Relaxed structures: amorphous Hf50Mg37Ti13 oxide

A learned potential made each cell by melting and quenching, and DFT then relaxed it at 0 K.

A cell of the glass, with its volume free (Hf19Mg14O62Ti5), relaxed in r2SCAN+rVV10:
100
Lattice="10.6153 0 0 0 10.6153 0 0 0 10.6153" pbc="T T T"
O 1.083 3.23 0.118
O 3.976 3.838 0.317
Hf 7.154 5.772 0.33
O 8.798 10.554 0.268
Ti 7.073 0.396 0.377
O 4.133 0.921 0.415
Mg 10.251 1.219 0.579
Hf 9.978 4.239 0.569
Mg 9.209 8.73 0.864
O 6.323 9.345 0.995
O 8.301 7.073 1.208
O 3.909 8.238 1.205
O 0.589 8.557 1.231
O 2.59 5.614 1.42
O 8.063 4.313 1.51
Mg 0.838 6.662 1.539
O 5.712 5.736 1.727
Mg 3.519 1.808 2.022
O 9.78 2.601 2.032
Ti 4.343 4.672 2.004
O 0.621 0.433 2.091
O 6.72 1.042 2.062
O 10.52 5.076 2.34
O 4.936 3.132 2.793
Mg 5.717 9.856 2.767
O 2.087 2.899 2.91
Hf 3.499 7.555 2.965
Mg 8.103 7.281 3.124
O 9.115 9.038 3.07
Ti 8.842 4.033 3.23
Hf 0.636 9.31 3.154
Mg 1.709 4.829 3.334
O 4.347 0.635 3.425
O 1.398 7.128 3.434
Hf 0.475 1.951 3.467
O 3.78 5.58 3.599
O 2.668 9.262 3.71
Hf 6.099 1.807 3.829
O 5.211 8.212 3.813
O 8.423 5.594 4.071
O 7.636 2.998 4.232
O 6.812 10.504 4.434
O 1.165 0.341 4.555
O 10.182 3.435 4.609
Hf 3.179 0.22 4.987
O 9.504 0.838 4.956
O 7.621 7.771 4.988
O 10.597 8.709 5.1
Hf 8.553 9.64 5.08
O 1.777 5.119 5.33
Mg 3.719 5.511 5.498
Hf 1.08 7.043 5.562
O 2.554 2.071 5.677
O 5.259 1.783 5.829
Mg 8.715 2.465 5.844
O 3.203 7.415 5.788
Hf 5.714 8.232 5.78
Hf 8.07 5.962 6.085
Mg 0.426 4.112 6.316
O 5.969 6.255 6.305
O 4.464 9.864 6.286
Ti 0.253 0.321 6.364
O 10.138 6.008 6.376
O 7.113 9.404 6.758
O 1.963 10.191 6.833
O 8.276 4.142 6.923
Hf 3.795 2.663 7.022
O 4.292 4.526 7.036
O 0.037 2.078 7.094
O 9.571 9.958 7.062
Hf 6.092 0.456 7.342
O 7.614 1.705 7.387
Hf 2.961 8.567 7.532
O 1.219 7.511 7.637
O 8.297 7.02 7.802
O 4.908 8.021 7.885
O 0.634 4.438 8.32
Hf 5.185 5.978 8.275
O 4.597 1.371 8.379
Mg 8.339 8.973 8.352
Hf 10.167 6.455 8.564
O 2.558 2.755 8.709
Hf 7.866 3.26 8.756
Ti 0.671 2.512 8.873
O 3.357 6.108 9.003
O 6.263 4.499 9.233
O 6.416 10.075 9.2
O 2.991 9.335 9.412
Mg 2.939 0.753 9.533
O 9.875 8.272 9.5
O 0.917 0.707 9.603
O 9.528 2.609 9.747
O 8.774 5.105 9.675
O 5.965 7.06 9.921
O 6.885 2.026 10.043
Mg 0.954 9.277 10.01
Mg 5.015 2.424 10.133
Hf 2.341 4.768 10.096
Hf 4.977 8.793 10.218
O 0.543 5.886 10.39

A cell of the glass, with its volume free (Hf19Mg14O62Ti5), relaxed in r2SCAN+rVV10:
100
Lattice="10.502 0 0 0 10.502 0 0 0 10.502" pbc="T T T"
Hf 2.235 2.914 0.021
O 5.775 3.553 0.059
Ti 0.616 8.991 0.104
O 5.697 6.178 0.346
Hf 3.917 0.249 0.372
Hf 9.185 1.571 0.406
O 3.262 4.732 0.709
Mg 7.257 4.776 0.758
O 1.076 7.345 0.916
O 1.919 9.89 0.931
O 7.847 0.326 1.183
O 3.611 2.05 1.295
O 8.695 6.98 1.434
O 8.494 3.238 1.512
Ti 7.92 8.905 1.53
O 0.141 5.26 1.769
O 1.312 3.169 1.922
O 9.904 9.112 1.89
Mg 5.161 3.157 1.953
Mg 2.769 8.444 2.03
O 6.161 8.36 2.048
Mg 5.32 6.576 2.204
O 4.039 10.017 2.306
Hf 2.346 4.952 2.447
O 9.938 1.356 2.475
O 5.941 1.458 2.747
O 6.277 4.897 2.672
O 3.44 6.702 2.775
Hf 10.021 3.562 2.884
Hf 10.197 7.114 2.897
Hf 7.849 1.212 3.154
Mg 3.294 1.528 3.211
O 7.782 9.676 3.316
O 1.395 8.437 3.394
O 3.492 3.678 3.465
Hf 0.189 10.172 3.603
Hf 5.583 9.802 3.651
O 9.091 5.467 3.879
O 1.174 5.882 3.989
O 8.203 2.955 4.183
O 1.812 0.68 4.29
Hf 7.22 4.702 4.395
O 9.657 8.36 4.528
O 4.047 8.617 4.642
O 4.435 0.809 4.772
O 0.17 3.305 4.75
O 9.423 0.539 4.918
Hf 2.383 7.275 4.859
O 6.918 0.51 5.004
O 6.532 8.522 5.118
O 5.678 3.526 5.173
Mg 3.907 4.269 5.3
Mg 10.429 5.144 5.513
O 3.909 6.185 5.672
Hf 8.304 9.442 5.665
O 6.712 5.998 5.833
Hf 3.109 10.209 5.833
Ti 5.943 1.845 5.888
Mg 1.37 2.307 5.881
Mg 9.095 2.409 5.923
O 1.731 8.741 6.039
Hf 5.303 7.503 6.266
O 2.341 3.947 6.412
O 1.112 6.313 6.68
O 8.964 4.575 6.805
O 7.374 2.269 6.937
O 2.18 0.922 7.008
O 8.607 7.63 7.241
O 4.262 9.096 7.194
O 10.446 2.177 7.32
O 9.872 9.841 7.336
O 5.032 1.461 7.397
Mg 0.365 8.06 7.357
O 7.254 9.812 7.59
Hf 7.615 5.808 7.69
Ti 2.056 5.07 7.827
O 6.027 4.435 8.178
O 5.976 7.106 8.173
Mg 5.442 10.181 8.312
Hf 0.799 0.714 8.445
Mg 9.662 3.544 8.521
O 3.262 6.325 8.544
Mg 3.176 8.271 8.629
Ti 8.612 9.092 8.59
Hf 6.323 2.463 8.825
O 3.164 3.756 8.898
O 1.495 9.159 8.871
O 0.667 4.874 9.132
O 8.22 2.393 9.401
O 10.005 7.739 9.355
O 2.562 1.113 9.612
Hf 4.63 5.073 9.555
O 8.43 5.261 9.587
O 5.558 0.885 9.861
O 0.348 2.293 9.915
O 4.382 8.984 9.936
O 9.851 10.347 9.86
Mg 5.933 7.87 10.049
O 7.6 8.784 10.147
Hf 10.091 6.083 10.436

A cell of the glass, with its volume free (Hf19Mg14O62Ti5), relaxed in r2SCAN+rVV10:
100
Lattice="10.5701 0 0 0 10.5701 0 0 0 10.5701" pbc="T T T"
O 4.935 3.536 0.015
Mg 8.726 8.274 0.167
Ti 9.386 3.064 0.285
O 2.206 7.167 0.254
O 0.361 2.078 0.618
Hf 0.557 5.844 0.598
O 5.954 0.53 0.726
O 2.878 1.861 0.74
O 3.565 9.614 0.7
O 7.593 2.907 0.894
O 2.165 4.436 0.855
Mg 5.496 8.896 1.13
O 8.66 0.461 1.296
O 0.551 10.023 1.317
Hf 6.32 4.447 1.417
O 9.814 4.478 1.687
O 4.491 5.302 1.761
Mg 3.644 3.418 1.859
Hf 2.108 8.785 1.893
O 0.444 7.212 2.014
O 8.494 8.284 2.053
Mg 1.548 1.367 2.21
Hf 7.152 1.268 2.391
O 5.717 2.859 2.735
O 5.826 7.622 2.69
Mg 9.568 9.78 2.677
O 7.437 5.072 2.996
O 2.631 10.398 3.12
O 5.709 0.01 3.22
O 2.757 7.431 3.211
Hf 7.633 7.103 3.282
O 3.002 2.502 3.432
O 0.335 2.117 3.594
Mg 4.423 6.497 3.582
O 8.168 2.678 3.739
Hf 9.518 4.263 3.651
O 1.068 4.776 3.765
Hf 0.949 6.775 3.902
O 0.372 8.94 3.868
O 8.249 0.083 3.985
Hf 3.975 0.746 4.199
O 9.466 6.289 4.223
O 5.017 4.842 4.543
Hf 6.413 3.556 4.67
Mg 9.469 1.504 4.871
Hf 1.697 3.102 4.881
Hf 6.624 9.799 4.964
O 7.353 7.942 5.064
O 5.955 1.526 5.241
O 4.609 9.737 5.395
O 10.261 3.448 5.532
O 7.943 4.721 5.589
O 4.086 6.945 5.626
O 2.936 1.653 5.793
O 1.149 7.237 5.842
Hf 0.519 9.276 5.805
O 0.2 0.651 6.196
O 2.457 4.59 6.213
Mg 8.758 6.86 6.169
Mg 4.402 5.098 6.411
Ti 3.836 8.356 6.629
O 2.315 9.623 6.613
O 8.416 2.061 6.683
O 9.522 8.601 6.68
O 5.829 3.441 6.842
Ti 9.028 3.991 6.814
O 7.106 10.322 6.902
Ti 6.665 1.545 7.003
O 10.039 5.514 7.312
Hf 1.528 5.909 7.347
Hf 2.306 0.897 7.582
O 5.286 8.323 7.702
Mg 9.969 1.33 7.838
Mg 8.169 8.954 7.948
O 0.938 2.558 7.964
O 7.793 6.968 7.959
O 2.723 7.399 8.016
O 8.018 3.994 8.406
O 4.867 5.421 8.49
O 3.643 10.332 8.732
O 6.166 1.639 8.818
O 3.351 2.267 8.792
Hf 6.062 3.801 8.891
Mg 8.868 5.663 9.037
Hf 6.11 7.152 9.033
O 0.928 0.295 9.085
O 2.133 4.992 9.081
O 9.112 9.772 9.481
O 9.07 1.687 9.555
Mg 3.184 8.561 9.569
Hf 1.728 3.062 9.787
O 10.306 4.243 9.833
Mg 7.498 0.427 10.083
O 9.856 6.88 10.092
O 6.9 8.7 10.095
Hf 4.272 0.966 10.205
O 6.899 5.416 10.253
Ti 10.291 0.293 10.418
Hf 3.619 5.68 10.428
O 4.668 7.379 10.439

A cell of the glass, with its volume free (Hf19Mg14O62Ti5), relaxed in r2SCAN+rVV10:
100
Lattice="10.4917 0 0 0 10.4917 0 0 0 10.4917" pbc="T T T"
Mg 7.089 3.792 0.08
O 4.95 4.693 0.069
Hf 8.368 6.568 0.073
O 6.355 7.235 0.105
Hf 5.148 1.232 0.199
O 7.001 0.029 0.47
O 2.355 6.004 0.5
O 9.873 10.363 0.644
O 4.146 7.934 0.994
O 1.32 2.085 1.055
O 1.294 8.522 1.342
O 7.425 5.27 1.425
O 10.079 6.011 1.412
O 8.475 8.189 1.367
Hf 1.044 4.567 1.502
Hf 9.891 1.701 1.566
O 6.05 2.685 1.61
O 3.88 0.791 1.741
Ti 4.734 4.238 1.827
Mg 5.873 7.253 2.037
Ti 7.794 9.74 2.025
O 3.049 3.56 2.183
Hf 2.689 7.335 2.207
O 10.011 3.561 2.353
O 4.365 5.859 2.515
Mg 10.145 7.898 2.488
O 8.216 1.174 2.758
Hf 2.352 1.634 2.829
Mg 8.801 5.069 2.822
O 6.284 9.197 2.821
Mg 4.543 10.071 3.13
O 0.431 0.959 3.238
O 1.776 5.609 3.173
Hf 6.663 2.316 3.625
O 8.96 9.337 3.601
O 6.578 6.741 3.85
O 1.204 7.966 3.773
O 3.793 8.289 3.76
O 5.215 3.904 3.858
O 9.434 6.584 4.006
Mg 3.258 4.511 4.073
O 2.911 0.201 4.213
O 7.696 3.965 4.172
O 5.207 1.168 4.285
Hf 9.454 0.564 4.617
O 2.518 2.704 4.628
Mg 8.089 7.823 4.551
Ti 6.264 5.259 4.824
Hf 0.716 6.175 4.884
O 10.399 4.309 5.146
Mg 5.309 7.956 5.103
Hf 2.271 8.961 5.134
O 7.705 1.393 5.337
O 2.374 5.079 5.709
Hf 3.852 1.501 5.814
O 0.21 1.655 5.88
Mg 8.655 3.966 5.866
O 5.021 6.098 5.873
O 9.969 9.768 6.08
O 7.516 5.519 6.249
O 7.044 8.222 6.151
O 1.402 7.425 6.325
O 3.8 8.433 6.313
Hf 1.279 3.42 6.353
O 5.4 2.925 6.57
Mg 3.285 6.5 6.748
O 2.27 10.48 6.653
O 4.912 0.379 7.092
Hf 6.785 1.548 7.267
O 3.004 2.756 7.298
Ti 0.556 0.429 7.358
O 8.419 2.817 7.443
Mg 8.543 9.026 7.378
Ti 6.645 6.708 7.474
O 0.371 4.816 7.674
Hf 3.62 9.484 8.139
O 0.576 2.116 8.245
O 7.4 10.41 8.248
Hf 4.565 3.68 8.405
O 5.807 5.368 8.381
O 5.09 7.866 8.364
O 3.246 5.423 8.453
O 7.855 7.564 8.597
O 9.965 9.963 8.563
Hf 9.636 3.548 8.868
O 2.454 7.907 9.049
O 1.96 0.008 9.123
Hf 1.347 6.01 9.122
O 6.198 2.445 9.154
O 8.36 4.905 9.443
Mg 6.399 9.001 9.508
O 10.349 7.307 9.582
Mg 8.576 0.451 9.727
Mg 1.946 1.955 9.674
O 4.739 10.115 9.657
O 3.774 2.448 9.859
Hf 4.439 6.653 9.911
O 0.802 4.198 10.029
Hf 0.755 9.094 10.029
O 8.871 2.346 10.362

A cell of the glass, with its volume free (Hf19Mg14O62Ti5), relaxed in r2SCAN+rVV10:
100
Lattice="10.6214 0 0 0 10.6214 0 0 0 10.6214" pbc="T T T"
O 8.676 0.199 0.31
O 8.117 3.016 0.284
O 4.044 5.966 0.401
O 8.563 5.693 0.611
O 0.641 9.987 0.603
Hf 5.15 7.856 0.656
O 2.967 2.683 0.78
Mg 6.832 10.294 0.813
O 0.553 2.081 0.886
O 0.402 4.772 0.928
O 5.868 1.396 1.185
O 0.971 7.157 1.224
O 5.559 3.987 1.292
Mg 9.657 3.432 1.598
O 2.853 0.068 1.727
Hf 2.145 8.708 1.657
Mg 10.099 0.618 1.851
O 5.586 9.371 1.991
O 6.146 6.733 2.123
O 3.692 7.563 2.345
Hf 1.876 2.735 2.55
Hf 6.857 2.722 2.522
Hf 4.544 5.404 2.499
Mg 4.643 0.49 2.642
Hf 8.046 6.105 2.582
O 8.712 1.788 2.748
O 8.207 4.223 2.809
O 2.707 4.693 2.792
Hf 0.849 5.777 2.806
O 9.768 6.792 3.174
O 0.29 3.86 3.303
O 0.687 1.251 3.354
O 1.287 9.02 3.448
O 3.288 1.907 3.667
Mg 5.058 8.325 3.738
Mg 2.153 0.143 3.847
O 5.999 1.495 3.814
O 5.588 4.135 3.81
Mg 10.016 2.38 4.259
O 7.416 6.197 4.524
O 1.583 6.611 4.528
O 4.098 10.036 4.483
O 4.524 6.439 4.656
O 6.61 8.912 4.825
Mg 4.632 2.649 4.87
Mg 6.352 0.185 5.148
O 9.306 9.345 5.128
Hf 0.637 8.426 5.312
Hf 6.008 5.236 5.627
Hf 7.89 7.739 5.741
O 1.754 10.228 5.774
O 9.538 3.999 5.903
Hf 2.925 6.075 5.962
O 10.076 1.494 6.116
Ti 3.625 0.04 6.173
O 9.899 7.01 6.166
O 6.902 3.515 6.279
O 4.221 4.303 6.307
O 7.657 1.023 6.414
O 5.065 1.203 6.363
O 2.65 1.683 6.622
O 1.574 4.746 6.587
Ti 8.549 2.707 6.687
O 2.029 7.749 6.679
Ti 8.983 10.303 6.664
O 6.668 6.624 6.95
Hf 10.334 5.35 7.16
O 10.58 9.541 7.315
Hf 0.964 0.875 7.378
Mg 2.706 3.407 7.519
O 7.924 9.024 7.451
Mg 5.969 2.402 7.599
O 4.039 9.537 7.576
O 3.69 6.556 8.126
O 8.533 3.156 8.442
O 9.554 0.68 8.571
O 8.825 5.856 8.594
Hf 2.609 8.347 8.554
O 1.388 2.222 8.878
Mg 7.402 7.697 8.874
O 1.695 10.255 8.907
Mg 5.242 10.346 8.91
O 0.604 5.128 8.985
O 6.599 1.222 9.13
O 5.831 3.827 9.081
O 0.794 7.826 9.247
O 3.411 3.965 9.285
Ti 4.506 5.451 9.35
Hf 10.2 9.501 9.541
O 3.967 0.984 9.698
Ti 8.291 1.552 9.713
Hf 7.619 4.732 9.729
O 6.234 6.32 9.798
O 6.206 9.037 9.982
O 9.01 8.069 10.101
Mg 1.478 3.779 10.153
Hf 10.368 6.377 10.32
O 3.388 8.577 10.438
Hf 2.064 0.896 10.534
Hf 4.808 2.62 10.526

A cell of the glass, with its volume free (Hf19Mg14O62Ti5), relaxed in r2SCAN+rVV10:
100
Lattice="10.5287 0 0 0 10.5287 0 0 0 10.5287" pbc="T T T"
O 9.748 1.26 0.009
O 9.45 6.307 0.282
O 2.613 5.919 0.417
O 8.49 8.881 0.408
O 2.232 0.85 0.543
Mg 4.166 7.136 0.619
Hf 0.836 6.917 0.723
Hf 7.523 7.194 0.722
O 4.96 2.899 0.874
Ti 3.714 4.328 1.016
O 5.005 10.299 1.023
O 7.154 1.217 1.162
O 7.709 3.704 1.189
O 10.423 3.465 1.318
O 0.873 8.854 1.393
Mg 3.041 9.652 1.577
Mg 7.12 9.846 1.691
Hf 8.967 1.847 1.82
O 5.059 5.538 1.753
Mg 2.019 1.998 2.134
O 6.416 8.074 2.153
O 2.722 3.805 2.344
O 7.854 6.007 2.319
Hf 5.247 1.358 2.442
O 3.687 7.894 2.352
Hf 9.455 4.933 2.541
O 0.64 5.979 2.461
Mg 6.558 4.482 2.691
O 8.801 10.417 2.741
O 0.372 1.296 2.847
Mg 0.149 9.817 2.935
O 3.364 0.76 2.989
O 8.922 3.092 3.467
Hf 5.134 7.143 3.49
O 6.304 0.101 3.579
O 5.469 3.063 3.57
Mg 2.102 5.239 3.661
O 1.207 9.373 4.445
O 6.509 5.519 4.466
O 9.349 5.466 4.525
Hf 10.439 2.269 4.58
O 3.87 5.49 4.575
Hf 7.962 9.946 4.587
O 1.256 3.761 4.667
Mg 2.685 0.102 4.794
O 6.609 8.102 4.838
O 9.099 8.234 4.812
O 4.055 8.015 5.038
O 1.483 6.496 5.182
Hf 5.251 4.056 5.326
O 9.388 0.686 5.361
Hf 7.986 6.513 5.52
Hf 0.392 8.145 5.747
O 1.425 1.299 5.767
Mg 0.257 5.031 5.878
O 4.232 0.303 5.956
Hf 5.299 9.249 6.04
O 6.612 2.716 6.098
Hf 3.184 6.625 6.306
Mg 2.15 3.019 6.416
O 9.964 3.145 6.42
O 7.019 10.249 6.356
O 4.031 3.07 6.499
O 5.159 5.903 6.94
O 9.984 6.526 6.934
O 2.142 8.42 6.866
Mg 5.178 1.642 7.135
O 7.913 5.054 7.073
Hf 0.081 0.72 7.218
O 2.184 4.845 7.191
O 10.024 9.336 7.229
Hf 8.137 3.021 7.272
O 7.573 7.508 7.672
O 4.989 8.469 7.836
Mg 8.108 9.509 7.796
O 8.853 1.184 8.031
O 1.151 2.24 8.325
Ti 5.981 6.799 8.317
O 3.027 6.808 8.478
Hf 9.184 5.875 8.664
Ti 2.034 8.559 8.718
O 1.429 10.393 8.73
O 4.172 0.843 8.796
O 6.671 2.573 8.822
O 9.05 3.862 9.049
Ti 2.649 5.097 8.962
O 6.885 10.138 9.161
Ti 2.533 1.358 9.423
O 0.679 5.203 9.362
O 0.505 7.961 9.427
O 4.565 4.834 9.585
O 7.188 5.753 9.604
Mg 7.814 1.152 9.738
Hf 5.086 9.701 9.659
Hf 0.227 3.25 9.91
O 2.431 3.342 10.099
O 5.736 7.678 10.095
Hf 6.347 3.893 10.206
O 3.196 8.768 10.17
Mg 10.295 9.727 10.462
